Relaxed structures from a DFT study of N on O's site in amorphous In-Ga-Zn oxide (In:Ga:Zn = 1:2:1)

They can include metastable forms and reference structures, such as a clean host or a free molecule. Learned potentials proposed many of the starting structures, and made any amorphous part.

A periodic cell (Ga36In18NO98Zn18, charge +1), relaxed in r2SCAN:
171
Lattice="12.8631 0 0 0 12.8631 0 0 0 12.8631" pbc="T T T"
In 4.049 1.253 0.146
O 5.192 12.373 0.106
Zn 0.372 2.155 0.281
O 9.81 5.122 0.324
Ga 1.959 5.999 0.358
In 3.087 9.684 0.402
O 12.502 9.794 0.361
O 7.135 9.883 0.418
O 3.618 5.179 0.548
O 6.778 5.013 0.596
O 11.958 7.155 0.576
O 2.01 7.83 0.56
O 2.273 2.355 0.679
Ga 10.018 3.264 0.748
O 8.27 7.379 0.704
O 11.88 3.644 0.895
Ga 6.677 3.21 1.247
O 4.858 2.812 1.304
In 6.234 8.283 1.283
Ga 0.384 8.426 1.269
N 0.043 12.497 1.463
O 12.365 1.03 1.574
O 8.488 2.717 1.619
Ga 3.092 3.711 1.637
In 10.204 6.938 1.746
O 1.462 4.949 1.833
Ga 4.958 11.639 1.774
O 9.764 11.895 1.792
O 4.693 9.774 1.91
O 3.44 12.835 1.954
O 1.975 10.346 2.073
Ga 1.696 12.139 2.321
Ga 12.649 4.446 2.42
Ga 11.409 12.315 2.587
O 10.285 8.725 2.844
O 6.177 12.256 2.921
O 6.052 7.237 3.018
O 11.53 5.747 3.105
O 0.358 8.339 3.069
In 8.158 11.704 3.196
O 6.645 3.712 3.29
Zn 7.049 5.626 3.283
O 8.884 6.314 3.272
Zn 3.072 1.322 3.462
O 3.25 3.31 3.481
Zn 8.38 2.453 3.574
Zn 2.031 9.274 3.722
O 1.535 0.279 3.834
O 0.118 3.275 3.786
Zn 8.663 8.308 3.792
Ga 11.741 9.238 3.802
O 7.268 9.709 3.782
O 11.06 0.604 4.025
O 10.05 3.372 3.982
O 11.899 11.064 3.976
O 3.378 7.98 4.141
In 5.211 8.958 4.094
O 8.135 0.717 4.235
Ga 11.531 2.34 4.438
Ga 9.923 5.184 4.401
In 5.098 3.313 4.643
Zn 1.77 3.934 4.677
Zn 12.685 6.539 4.671
Zn 5.318 12.306 4.667
O 4.422 1.19 4.904
O 4.239 10.705 4.896
O 9.313 11.027 4.896
O 1.549 5.797 5.121
Zn 0.736 12.169 5.194
O 1.568 10.309 5.316
Ga 10.684 12.134 5.345
O 8.256 5.126 5.424
Ga 3.14 6.681 5.376
O 12.109 8.304 5.366
O 4.484 5.358 5.466
O 11.121 5.638 5.729
O 8.968 8.242 5.796
In 7.763 10.03 5.912
O 6.199 8.297 6.005
O 6.697 11.93 6.009
Ga 7.955 0.594 6.08
O 2.079 2.664 6.177
O 11.847 2.305 6.254
O 7.211 2.354 6.311
Ga 3.062 10.871 6.398
Ga 3.396 1.374 6.505
In 7.614 6.766 6.507
O 12.16 12.221 6.529
O 9.737 0.374 6.638
Zn 10.679 7.962 6.65
Zn 0.298 9.639 6.578
O 2.318 12.652 6.614
O 4.699 3.033 6.747
Zn 8.181 3.888 6.914
O 3.391 7.625 7.045
Ga 0.584 2.732 7.189
Ga 4.748 4.835 7.234
Ga 11.144 4.992 7.448
Ga 11.413 0.911 7.459
O 6.522 5.219 7.644
In 5.145 8.742 7.728
O 11.695 9.343 7.716
O 4.479 10.676 7.66
Ga 6.031 1.943 7.753
O 4.568 0.694 7.873
O 12.784 4.275 7.873
O 1.676 10.438 7.907
Ga 6.058 11.766 7.936
O 7.239 0.429 7.998
O 7.186 10.138 7.961
O 9.681 4.053 8.082
O 0.385 1.235 8.237
O 10.986 6.71 8.203
Ga 1.133 12.345 8.185
O 8.275 7.056 8.454
O 3.713 5.313 8.653
Ga 2.803 6.933 8.671
Zn 8.909 0.353 8.975
O 1.066 6.565 8.952
Zn 12.477 7.768 8.99
O 9.646 11.431 9.032
O 10.643 1.349 9.119
Ga 11.329 10.464 9.146
O 5.729 2.912 9.258
Ga 8.472 10.041 9.309
O 5.57 7.643 9.424
O 12.557 11.839 9.359
In 6.866 6.001 9.63
Ga 9.716 7.182 9.6
O 2.401 12.483 9.595
Ga 4.159 0.171 9.688
O 2.13 3.183 9.666
O 9.976 9.033 9.733
In 0.731 4.668 9.794
O 5.641 11.989 9.829
Zn 3.965 3.654 9.888
O 3.069 8.315 9.939
In 9.902 3.194 10.03
In 1.866 10.116 9.974
O 8.178 1.848 10.177
O 12.704 9.308 10.208
Zn 1.806 1.466 10.444
Zn 11.707 0.47 10.458
O 11.705 4.05 10.586
Ga 6.778 3.161 10.734
O 7.382 9.704 10.703
O 8.121 4.522 10.784
O 5.427 4.724 10.939
O 11.063 6.884 10.872
Ga 4.707 8.296 10.896
O 3.851 1.492 10.952
O 8.239 7.086 11.066
O 0.377 0.956 11.586
In 6.299 11.183 11.713
O 11.068 11.951 11.734
O 0.984 5.429 11.802
In 11.452 8.721 11.794
O 4.542 9.861 11.758
O 1.973 10.833 11.896
Ga 8.333 1.273 11.982
O 9.929 2.209 12.121
Ga 8.188 8.756 12.14
In 11.771 5.379 12.18
O 8.193 12.344 12.17
O 6.79 2.272 12.388
Ga 8.233 5.769 12.43
O 5.287 7.313 12.407
In 0.168 11.703 12.38
O 9.753 9.615 12.534
Ga 5.192 5.48 12.588
Ga 9.689 11.438 12.823

A periodic cell (Ga36In18NO98Zn18, charge +1), relaxed in HSE06:
171
Lattice="12.8631 0 0 0 12.8631 0 0 0 12.8631" pbc="T T T"
In 4.062 1.247 0.148
O 5.21 12.376 0.108
Zn 0.373 2.147 0.281
O 9.802 5.132 0.314
Ga 1.948 5.994 0.356
In 3.067 9.68 0.397
O 12.5 9.783 0.358
O 7.117 9.871 0.402
O 3.606 5.172 0.532
O 6.765 5.024 0.589
O 11.928 7.157 0.582
O 1.997 7.824 0.564
O 2.284 2.345 0.666
Ga 10.006 3.278 0.735
O 8.268 7.381 0.701
O 11.863 3.648 0.894
Ga 6.675 3.219 1.23
O 4.863 2.81 1.291
In 6.201 8.291 1.254
Ga 0.368 8.411 1.264
N 0.041 12.507 1.478
O 12.386 1.016 1.575
O 8.479 2.754 1.623
Ga 3.086 3.704 1.619
O 1.451 4.935 1.82
In 10.188 6.927 1.757
Ga 4.964 11.634 1.766
O 9.754 11.889 1.798
O 4.683 9.778 1.893
O 3.444 12.827 1.939
O 1.983 10.354 2.065
Ga 1.698 12.137 2.319
Ga 12.636 4.443 2.414
Ga 11.404 12.296 2.59
O 10.288 8.702 2.853
O 6.184 12.237 2.916
O 6.042 7.261 2.986
O 11.522 5.741 3.104
O 0.36 8.353 3.06
Zn 7.036 5.644 3.224
In 8.16 11.719 3.212
O 6.619 3.731 3.296
O 8.877 6.306 3.284
Zn 3.086 1.309 3.45
O 3.243 3.305 3.461
Zn 8.365 2.466 3.575
Zn 2.039 9.275 3.714
O 1.55 0.268 3.832
O 0.101 3.277 3.782
Zn 8.667 8.312 3.806
Ga 11.743 9.228 3.8
O 7.268 9.713 3.804
O 11.063 0.6 4.018
O 10.039 3.371 4.007
O 11.877 11.051 3.973
In 5.222 8.961 4.093
O 8.124 0.727 4.241
O 3.393 7.992 4.159
Ga 11.521 2.337 4.439
Ga 9.917 5.182 4.418
In 5.066 3.334 4.624
Zn 1.761 3.925 4.667
Zn 12.677 6.525 4.684
Zn 5.336 12.311 4.667
O 4.424 1.199 4.897
O 4.258 10.705 4.893
O 9.299 11.047 4.902
O 1.554 5.794 5.105
Zn 0.757 12.174 5.206
O 1.584 10.312 5.32
Ga 10.686 12.135 5.339
Ga 3.137 6.68 5.372
O 12.115 8.302 5.362
O 8.283 5.148 5.466
O 4.468 5.353 5.463
O 11.134 5.619 5.734
O 8.968 8.256 5.812
In 7.763 10.036 5.913
O 6.202 8.289 6.013
O 6.708 11.937 6.016
Ga 7.964 0.592 6.088
O 11.858 2.288 6.247
O 2.089 2.671 6.188
O 7.252 2.343 6.365
Ga 3.08 10.877 6.39
Ga 3.408 1.379 6.5
In 7.625 6.78 6.522
O 12.159 12.217 6.514
O 9.743 0.365 6.644
Zn 0.317 9.636 6.579
O 2.336 12.651 6.616
O 4.73 3.038 6.724
Zn 10.69 7.973 6.656
Zn 8.193 3.901 6.936
O 3.379 7.611 7.05
Ga 0.584 2.724 7.183
Ga 4.759 4.834 7.226
Ga 11.427 0.898 7.457
Ga 11.154 4.992 7.458
O 4.5 10.66 7.64
O 6.515 5.244 7.651
In 5.125 8.723 7.711
O 11.721 9.33 7.72
Ga 6.04 1.935 7.763
O 4.562 0.714 7.879
O 12.784 4.255 7.887
O 1.694 10.442 7.915
Ga 6.076 11.745 7.944
O 7.233 0.409 8.018
O 7.215 10.143 7.953
O 9.704 4.048 8.098
O 0.395 1.223 8.219
O 10.978 6.705 8.206
Ga 1.157 12.344 8.194
O 8.274 7.041 8.465
O 3.715 5.31 8.635
Ga 2.791 6.918 8.672
Zn 8.927 0.356 8.954
O 1.062 6.542 8.969
Zn 12.465 7.742 9.023
O 9.667 11.432 9.044
O 10.662 1.343 9.118
Ga 11.337 10.454 9.134
O 5.732 2.915 9.259
Ga 8.483 10.055 9.311
O 12.569 11.823 9.343
O 5.562 7.665 9.421
In 6.855 6.022 9.632
Ga 9.71 7.188 9.602
O 2.409 12.486 9.599
Ga 4.164 0.164 9.683
O 2.131 3.195 9.729
O 9.974 9.033 9.715
In 0.72 4.653 9.809
O 5.628 11.965 9.825
Zn 3.97 3.673 9.88
O 3.05 8.307 9.936
In 9.915 3.186 10.027
In 1.835 10.101 9.973
O 8.192 1.868 10.166
O 12.689 9.303 10.216
Zn 11.725 0.441 10.45
Zn 1.835 1.456 10.476
O 11.69 4.071 10.593
Ga 6.791 3.182 10.721
O 7.397 9.728 10.705
O 8.116 4.545 10.778
O 5.432 4.745 10.93
O 11.059 6.905 10.873
Ga 4.684 8.301 10.889
O 3.866 1.462 10.965
O 8.229 7.101 11.068
O 0.385 0.939 11.591
In 6.289 11.178 11.709
O 0.958 5.441 11.808
In 11.437 8.734 11.799
O 4.528 9.854 11.768
O 11.079 11.954 11.756
O 1.946 10.809 11.887
Ga 8.327 1.279 11.963
O 9.913 2.219 12.121
Ga 8.186 8.762 12.14
In 11.755 5.397 12.177
O 8.192 12.355 12.166
O 6.802 2.294 12.372
Ga 8.227 5.781 12.423
O 5.261 7.313 12.398
In 0.166 11.7 12.409
O 9.745 9.63 12.522
Ga 5.181 5.485 12.578
Ga 9.682 11.45 12.821

A periodic cell (Ga36In18NO98Zn18, net moment 1 μB), relaxed in r2SCAN:
171
Lattice="12.8631 0 0 0 12.8631 0 0 0 12.8631" pbc="T T T"
O 5.196 12.357 0.115
In 3.987 1.205 0.189
Ga 1.973 5.997 0.318
O 3.596 5.089 0.437
O 9.838 5.059 0.374
In 3.111 9.666 0.403
O 12.538 9.81 0.378
O 7.142 9.866 0.415
Zn 0.199 2.011 0.512
O 6.772 4.989 0.574
O 11.973 7.182 0.577
O 2.032 7.827 0.569
O 8.283 7.359 0.708
Ga 10.221 3.016 0.831
O 12.067 3.85 0.76
O 2.163 2.247 0.863
Ga 6.68 3.183 1.219
O 4.833 2.784 1.294
In 6.27 8.248 1.292
Ga 0.405 8.427 1.288
O 11.342 1.66 1.543
N 0.091 12.391 1.482
O 8.481 2.66 1.555
Ga 3.064 3.694 1.636
In 10.229 6.892 1.747
Ga 4.991 11.604 1.776
O 9.751 11.929 1.775
O 1.546 5.015 1.867
O 4.725 9.742 1.911
O 3.45 12.769 1.973
O 2.016 10.283 2.1
Ga 11.307 12.848 2.327
Ga 12.707 4.499 2.38
Ga 1.717 12.063 2.367
O 10.329 8.7 2.849
O 6.203 12.234 2.921
O 6.061 7.207 3.029
O 11.56 5.744 3.121
O 0.364 8.327 3.087
In 8.19 11.688 3.199
O 6.645 3.692 3.272
Zn 7.071 5.606 3.343
O 8.899 6.323 3.284
Zn 3.062 1.322 3.438
Zn 8.391 2.428 3.499
O 3.26 3.307 3.489
O 0.132 3.282 3.736
Zn 2.044 9.211 3.746
O 1.547 0.26 3.838
Zn 8.711 8.315 3.8
Ga 11.761 9.275 3.821
O 7.287 9.689 3.78
O 10.015 3.385 4.018
O 11.139 0.624 4.06
O 3.411 7.943 4.135
In 5.231 8.943 4.093
O 11.979 11.063 4.091
O 8.167 0.709 4.219
Ga 11.526 2.389 4.425
Ga 9.919 5.193 4.409
In 5.107 3.294 4.634
Zn 1.771 3.929 4.673
Zn 12.692 6.543 4.672
Zn 5.33 12.298 4.66
O 4.419 1.175 4.89
O 4.265 10.692 4.902
O 9.33 11.01 4.892
O 1.558 5.791 5.129
Zn 0.691 12.076 5.127
O 1.611 10.255 5.335
Ga 10.766 12.075 5.29
O 8.212 5.14 5.403
Ga 3.157 6.661 5.382
O 12.123 8.292 5.381
O 4.504 5.347 5.47
O 11.104 5.647 5.74
O 8.977 8.241 5.812
In 7.776 10.033 5.913
O 6.21 8.298 6.012
O 6.712 11.929 6.002
Ga 7.989 0.581 6.064
O 11.844 2.33 6.246
O 2.082 2.656 6.174
O 7.221 2.335 6.311
Ga 3.07 10.872 6.4
Ga 3.388 1.348 6.49
In 7.617 6.771 6.523
O 9.767 0.331 6.6
Zn 0.307 9.617 6.585
O 12.204 12.233 6.581
O 2.314 12.639 6.604
O 4.709 3.019 6.737
Zn 10.693 7.961 6.66
Zn 8.179 3.884 6.886
O 3.411 7.628 7.039
Ga 0.582 2.731 7.182
Ga 4.759 4.819 7.238
Ga 11.398 0.919 7.437
Ga 11.154 4.992 7.458
Ga 6.03 1.926 7.747
O 6.528 5.208 7.66
In 5.159 8.745 7.735
O 11.698 9.354 7.733
O 4.477 10.672 7.668
O 12.816 4.301 7.835
O 4.562 0.678 7.87
O 1.663 10.442 7.915
Ga 6.049 11.773 7.939
O 7.242 0.417 7.991
O 7.182 10.143 7.965
O 9.676 4.055 8.055
O 10.984 6.71 8.214
Ga 1.088 12.352 8.156
O 0.377 1.259 8.255
O 8.271 7.076 8.467
O 3.691 5.306 8.631
Ga 2.805 6.945 8.66
O 1.063 6.592 8.903
Zn 8.9 0.356 8.989
Zn 12.467 7.78 9.023
O 10.634 1.353 9.105
O 9.639 11.439 9.053
Ga 11.329 10.478 9.161
O 5.682 2.874 9.259
Ga 8.47 10.042 9.312
O 5.57 7.633 9.428
O 12.555 11.854 9.408
In 6.882 6.002 9.646
Ga 9.719 7.191 9.611
O 2.365 12.501 9.586
Ga 4.128 0.176 9.698
O 2.117 3.188 9.717
O 9.972 9.041 9.731
In 0.736 4.698 9.772
O 5.619 11.996 9.835
Zn 3.946 3.673 9.89
O 3.072 8.323 9.934
In 9.887 3.21 10.017
In 1.87 10.139 9.973
O 8.149 1.85 10.146
O 12.707 9.327 10.234
Zn 11.677 0.502 10.484
Zn 1.758 1.473 10.497
O 11.684 4.126 10.491
Ga 6.763 3.154 10.708
O 7.381 9.687 10.705
O 8.114 4.512 10.764
O 5.429 4.734 10.902
O 11.084 6.92 10.867
Ga 4.707 8.286 10.899
O 3.796 1.459 11.002
O 8.27 7.057 11.085
O 0.337 0.971 11.677
O 0.99 5.533 11.738
In 6.307 11.183 11.709
In 11.468 8.73 11.83
O 4.555 9.855 11.754
O 11.064 11.969 11.762
O 2.002 10.843 11.904
Ga 8.334 1.306 11.971
O 9.923 2.256 12.023
Ga 8.2 8.734 12.142
O 8.189 12.364 12.137
In 11.762 5.384 12.154
In 0.178 11.696 12.35
O 6.761 2.264 12.354
O 5.27 7.301 12.417
Ga 8.285 5.707 12.458
O 9.753 9.623 12.528
Ga 5.199 5.463 12.565
Ga 9.665 11.444 12.819

A periodic cell (Ga36In18NO98Zn18, net moment 1 μB), relaxed in HSE06:
171
Lattice="12.8631 0 0 0 12.8631 0 0 0 12.8631" pbc="T T T"
O 5.21 12.36 0.114
In 3.998 1.202 0.186
Ga 1.965 5.993 0.322
O 3.591 5.089 0.435
O 9.826 5.071 0.372
In 3.089 9.662 0.395
O 12.54 9.793 0.363
O 7.127 9.858 0.398
Zn 0.196 2.05 0.471
O 6.761 5 0.57
O 11.941 7.185 0.583
O 2.019 7.822 0.573
O 8.277 7.364 0.707
O 2.172 2.245 0.843
Ga 10.204 3.024 0.824
O 12.048 3.865 0.762
Ga 6.678 3.188 1.2
O 4.839 2.78 1.278
In 6.236 8.259 1.258
Ga 0.387 8.411 1.282
O 11.336 1.672 1.516
N 0.075 12.365 1.508
O 8.469 2.694 1.569
Ga 3.06 3.686 1.621
In 10.213 6.883 1.762
Ga 4.997 11.601 1.766
O 9.735 11.94 1.774
O 1.537 4.999 1.857
O 4.716 9.748 1.893
O 3.453 12.767 1.954
O 2.03 10.29 2.09
Ga 11.282 0.018 2.306
Ga 12.696 4.499 2.381
Ga 1.725 12.059 2.367
O 10.336 8.681 2.866
O 6.209 12.219 2.913
O 6.053 7.235 2.993
O 11.552 5.74 3.123
O 0.369 8.344 3.077
In 8.19 11.712 3.215
O 6.619 3.716 3.283
Zn 7.055 5.625 3.267
O 8.89 6.314 3.298
Zn 3.075 1.306 3.431
Zn 8.372 2.451 3.511
O 3.254 3.299 3.471
O 0.117 3.283 3.735
Zn 2.055 9.207 3.734
O 1.562 0.242 3.838
Zn 8.714 8.322 3.813
Ga 11.768 9.257 3.832
O 7.288 9.696 3.802
O 10.01 3.383 4.037
O 11.143 0.62 4.051
In 5.244 8.949 4.089
O 11.977 11.033 4.142
O 8.15 0.726 4.226
O 3.43 7.952 4.153
Ga 11.518 2.388 4.433
Ga 9.911 5.189 4.431
In 5.076 3.316 4.621
Zn 1.766 3.914 4.666
Zn 12.685 6.513 4.696
Zn 5.351 12.305 4.659
O 4.423 1.184 4.886
O 4.286 10.694 4.894
O 9.314 11.038 4.896
O 1.569 5.782 5.116
Zn 0.694 12.058 5.123
O 1.635 10.249 5.336
Ga 10.773 12.074 5.29
Ga 3.159 6.658 5.378
O 12.137 8.271 5.385
O 8.249 5.157 5.453
O 4.494 5.34 5.468
O 11.123 5.617 5.747
O 8.979 8.256 5.827
In 7.778 10.041 5.912
O 6.215 8.288 6.018
O 6.724 11.936 6.008
Ga 7.999 0.581 6.072
O 11.858 2.321 6.246
O 2.094 2.661 6.189
O 7.263 2.323 6.37
Ga 3.088 10.88 6.385
Ga 3.397 1.348 6.486
In 7.63 6.783 6.534
O 9.772 0.33 6.608
Zn 0.33 9.602 6.581
O 12.206 12.243 6.578
O 2.33 12.636 6.603
O 4.741 3.023 6.717
Zn 10.703 7.972 6.668
Zn 8.192 3.894 6.916
O 3.402 7.61 7.043
Ga 0.587 2.725 7.185
Ga 4.774 4.816 7.231
Ga 11.41 0.915 7.438
Ga 11.164 4.99 7.471
O 4.498 10.656 7.642
O 6.524 5.234 7.668
In 5.14 8.726 7.714
O 11.722 9.344 7.731
Ga 6.038 1.916 7.759
O 4.555 0.697 7.877
O 12.816 4.282 7.86
O 1.675 10.444 7.919
Ga 6.066 11.749 7.946
O 7.232 0.394 8.014
O 7.209 10.145 7.955
O 9.7 4.049 8.078
O 0.389 1.251 8.25
O 10.978 6.706 8.217
Ga 1.102 12.348 8.151
O 8.272 7.061 8.474
O 3.697 5.304 8.617
Ga 2.795 6.93 8.661
O 1.061 6.568 8.926
Zn 8.919 0.36 8.963
Zn 12.459 7.756 9.045
O 10.652 1.35 9.108
Ga 11.336 10.467 9.145
O 9.659 11.439 9.062
O 5.685 2.881 9.26
Ga 8.48 10.055 9.312
O 5.564 7.658 9.423
O 12.566 11.834 9.394
In 6.871 6.024 9.647
Ga 9.713 7.195 9.612
O 2.366 12.497 9.582
Ga 4.125 0.161 9.69
O 9.971 9.04 9.71
O 2.118 3.201 9.78
In 0.726 4.684 9.796
O 5.6 11.967 9.829
Zn 3.95 3.689 9.88
O 3.054 8.317 9.929
In 9.901 3.206 10.02
In 1.836 10.128 9.967
O 8.16 1.87 10.129
O 12.691 9.317 10.235
Zn 11.697 0.468 10.472
Zn 1.778 1.457 10.51
O 11.676 4.137 10.511
Ga 6.776 3.176 10.695
O 7.397 9.712 10.706
O 8.108 4.536 10.758
O 5.434 4.754 10.896
O 11.071 6.931 10.874
Ga 4.683 8.291 10.89
O 3.802 1.422 11.01
O 8.257 7.072 11.088
O 0.344 0.953 11.682
In 6.295 11.177 11.703
O 0.969 5.54 11.753
In 11.454 8.735 11.831
O 4.541 9.846 11.765
O 11.075 11.974 11.786
Ga 8.325 1.309 11.941
O 1.976 10.822 11.891
O 9.898 2.271 12.024
Ga 8.198 8.741 12.14
O 8.187 12.372 12.127
In 11.747 5.399 12.16
O 6.774 2.284 12.337
O 5.246 7.301 12.406
In 0.176 11.69 12.376
Ga 8.279 5.721 12.453
O 9.747 9.637 12.515
Ga 5.189 5.467 12.559
Ga 9.657 11.455 12.814

A periodic cell (Ga36In18NO98Zn18, charge -1), relaxed in r2SCAN:
171
Lattice="12.8631 0 0 0 12.8631 0 0 0 12.8631" pbc="T T T"
In 4.024 1.278 0.1
O 5.209 12.422 0.118
Ga 1.94 6.043 0.337
Zn 0.386 1.898 0.432
O 9.846 5.043 0.389
In 3.034 9.765 0.427
O 12.462 9.805 0.4
O 7.109 9.879 0.437
O 6.74 5.074 0.527
O 3.59 5.197 0.49
O 11.991 7.132 0.607
O 2.005 7.878 0.577
O 2.258 2.372 0.676
O 12.082 3.63 0.729
O 8.315 7.378 0.731
Ga 10.123 3.112 0.857
O 4.801 2.838 1.261
Ga 6.591 3.316 1.291
In 6.198 8.285 1.293
Ga 0.365 8.434 1.294
N 0.047 0.117 1.387
O 8.342 2.84 1.573
Ga 3.075 3.736 1.615
In 10.222 6.889 1.745
O 1.482 5.009 1.844
Ga 4.935 11.685 1.783
O 9.793 12.031 1.767
O 4.649 9.815 1.913
O 3.396 12.853 1.909
O 1.881 10.455 2.073
Ga 11.281 0.252 2.316
O 10.676 2.044 2.301
Ga 12.678 4.378 2.343
Ga 1.552 12.267 2.283
O 10.352 8.671 2.883
O 6.214 12.23 2.91
O 6.032 7.275 3.038
O 11.478 5.598 3.103
O 0.389 8.314 3.091
O 6.434 3.883 3.213
In 8.217 11.623 3.177
Zn 8.798 2.169 3.298
O 8.891 6.324 3.278
Zn 3.117 1.307 3.432
Zn 7.039 5.674 3.419
O 3.206 3.299 3.461
Zn 2.045 9.331 3.683
O 0.102 3.274 3.781
Zn 8.713 8.299 3.817
O 7.311 9.69 3.766
O 1.582 0.286 3.872
Ga 11.785 9.213 3.866
O 3.372 8.014 4.131
In 5.219 8.983 4.109
O 11.329 0.526 4.167
O 8.277 0.616 4.188
O 12.05 10.948 4.265
Ga 9.886 5.209 4.425
Ga 11.499 2.354 4.45
O 9.864 3.322 4.584
In 5.054 3.377 4.621
Zn 12.666 6.48 4.65
Zn 1.76 3.916 4.683
Zn 5.374 12.33 4.658
O 4.459 1.207 4.884
O 4.294 10.736 4.898
O 9.366 10.951 4.904
O 1.528 5.785 5.107
Zn 0.72 12.072 5.116
O 1.658 10.257 5.344
Ga 10.819 11.992 5.331
O 8.141 5.163 5.387
Ga 3.09 6.721 5.363
O 12.16 8.217 5.41
O 4.382 5.373 5.457
O 11.058 5.71 5.768
O 8.97 8.191 5.829
In 7.798 10.002 5.923
Ga 8.037 0.527 6.039
O 6.222 8.333 6.001
O 6.753 11.918 5.994
O 2.139 2.677 6.205
O 7.3 2.269 6.265
O 11.923 2.301 6.275
Zn 8.679 3.571 6.409
Ga 3.099 10.88 6.403
Ga 3.435 1.355 6.483
O 9.817 0.287 6.596
In 7.595 6.73 6.575
Zn 0.318 9.613 6.553
O 2.361 12.648 6.602
O 4.783 3.08 6.721
Zn 10.693 7.891 6.654
O 12.284 12.225 6.657
O 3.383 7.659 7.043
Ga 0.64 2.722 7.223
Ga 4.659 4.881 7.233
Ga 11.429 0.915 7.438
Ga 11.198 4.99 7.474
Ga 6.115 1.986 7.715
O 6.302 5.502 7.699
In 5.157 8.743 7.719
O 11.688 9.348 7.705
O 4.516 10.69 7.654
O 4.627 0.728 7.847
O 0.011 4.323 7.811
O 1.671 10.42 7.903
Ga 6.094 11.779 7.939
O 7.283 0.416 7.999
O 9.749 3.966 7.965
O 7.216 10.146 7.971
Ga 1.08 12.326 8.094
O 0.429 1.255 8.309
O 11.002 6.683 8.279
O 8.289 7.049 8.503
O 3.586 5.32 8.651
Ga 2.786 7 8.684
O 1.044 6.62 8.904
Zn 12.486 7.831 8.927
Zn 8.917 0.346 9.016
O 10.654 1.328 9.103
O 9.664 11.427 9.068
O 5.758 2.951 9.219
Ga 11.334 10.453 9.163
Ga 8.482 10.039 9.332
O 12.611 11.782 9.405
O 5.528 7.74 9.473
O 2.404 12.472 9.531
Ga 4.153 0.18 9.644
Ga 9.707 7.163 9.648
O 2.122 3.194 9.653
In 6.81 6.063 9.663
O 9.974 9.017 9.748
In 0.769 4.72 9.758
O 5.642 12.005 9.825
Zn 3.966 3.642 9.864
In 9.898 3.196 9.995
O 2.994 8.377 9.97
In 1.775 10.224 9.994
O 8.188 1.864 10.171
O 12.66 9.277 10.239
Zn 1.744 1.45 10.349
Zn 11.728 0.443 10.438
O 11.685 4.136 10.455
Ga 6.788 3.201 10.709
O 7.396 9.743 10.734
O 8.15 4.54 10.756
O 3.838 1.505 10.901
O 5.406 4.773 10.894
Ga 4.626 8.381 10.917
O 10.896 6.862 11.035
O 8.139 7.093 11.116
O 0.366 0.958 11.551
O 0.979 5.539 11.743
In 6.292 11.216 11.723
O 11.055 11.966 11.746
In 11.421 8.714 11.836
O 4.496 9.948 11.778
O 1.899 10.896 11.935
Ga 8.292 1.339 12.008
O 9.927 2.206 12.124
In 11.776 5.313 12.175
Ga 8.174 8.754 12.171
O 8.169 12.391 12.168
O 6.732 2.322 12.349
O 5.204 7.378 12.419
Ga 5.164 5.537 12.54
Ga 8.28 5.738 12.454
In 0.109 11.754 12.529
O 9.725 9.654 12.551
Ga 9.665 11.482 12.822
